Relaxed crystal structures

BaTi6O12 (I4/m), relaxed in r2SCAN+U:
{"group": "I4/m", "cell": {"a": 10.172, "c": 8.909}, "sites": [["Ba", "4e", 0, 0, 0.2228], ["Ti", "8h", 0.166, 0.3479, 0], ["Ti", "16i", 0.1486, 0.6663, 0.1602], ["O", "8h", 0.1518, 0.807, 0], ["O", "8h", 0.1638, 0.5351, 0], ["O", "16i", 0.0406, 0.3299, 0.1664], ["O", "16i", 0.1572, 0.7978, 0.3378]]}

La2TiO5 (Pnma), relaxed in r2SCAN+U:
{"group": "Pnma", "cell": {"a": 11.037, "b": 3.929, "c": 11.45}, "sites": [["La", "4c", 0.0966, 0.25, 0.216], ["La", "4c", 0.1363, 0.25, 0.5608], ["Ti", "4c", 0.1928, 0.25, 0.8727], ["O", "4c", 0.4917, 0.25, 0.102], ["O", "4c", 0.2264, 0.25, 0.0341], ["O", "4c", 0.2802, 0.25, 0.7302], ["O", "4c", 0.5374, 0.25, 0.6696], ["O", "4c", 0.2622, 0.25, 0.3763]]}

Ba3TiO5 (P4/ncc), relaxed in r2SCAN+U:
{"group": "P4/ncc", "origin": 2, "cell": {"a": 7.359, "c": 11.928}, "sites": [["Ba", "4c", 0.25, 0.25, 0.4998], ["Ba", "8f", 0.066, 0.934, 0.25], ["Ti", "4b", 0.75, 0.25, 0], ["O", "4c", 0.25, 0.25, 0.2822], ["O", "16g", 0.4101, 0.8617, 0.4065]]}

BaSr2TiO5 (P4/ncc), relaxed in r2SCAN+U:
{"group": "P4/ncc", "origin": 2, "cell": {"a": 7.06, "c": 11.494}, "sites": [["Ba", "4c", 0.25, 0.25, 0.4983], ["Sr", "8f", 0.0674, 0.9326, 0.25], ["Ti", "4b", 0.75, 0.25, 0], ["O", "4c", 0.25, 0.25, 0.258], ["O", "16g", 0.396, 0.8856, 0.4008]]}

Hf2TiO6 (Pbcn), relaxed in r2SCAN+U:
{"group": "Pbcn", "cell": {"a": 14.437, "b": 5.602, "c": 5.103}, "sites": [["Ti", "4c", 0, 0.1693, 0.25], ["Hf", "8d", 0.163, 0.3095, 0.7274], ["O", "8d", 0.0869, 0.3847, 0.3922], ["O", "8d", 0.0732, 0.1023, 0.9342], ["O", "8d", 0.259, 0.0992, 0.5516]]}

Hf2TiO6 (P21/c), relaxed in r2SCAN+U:
{"group": "P2_1/c", "cell": {"a": 15.459, "b": 5.174, "c": 5.315, "beta": 104.01}, "sites": [["Hf", "4e", 0.0931, 0.046, 0.2283], ["Ti", "4e", 0.4201, 0.0847, 0.2791], ["Hf", "4e", 0.7569, 0.0514, 0.1564], ["O", "4e", 0.0222, 0.3294, 0.3524], ["O", "4e", 0.3547, 0.3329, 0.4229], ["O", "4e", 0.6847, 0.3448, 0.2737], ["O", "4e", 0.151, 0.7563, 0.5109], ["O", "4e", 0.5017, 0.8105, 0.3637], ["O", "4e", 0.815, 0.7598, 0.4381]]}

Hf2TiO6 (C2/c), relaxed in r2SCAN+U:
{"group": "C2/c", "cell": {"a": 14.821, "b": 5.248, "c": 5.04, "beta": 91.43}, "sites": [["Ti", "4e", 0, 0.1808, 0.25], ["Hf", "8f", 0.1698, 0.283, 0.744], ["O", "8f", 0.0972, 0.3839, 0.3892], ["O", "8f", 0.0668, 0.1129, 0.9301], ["O", "8f", 0.2401, 0.0087, 1.0044]]}
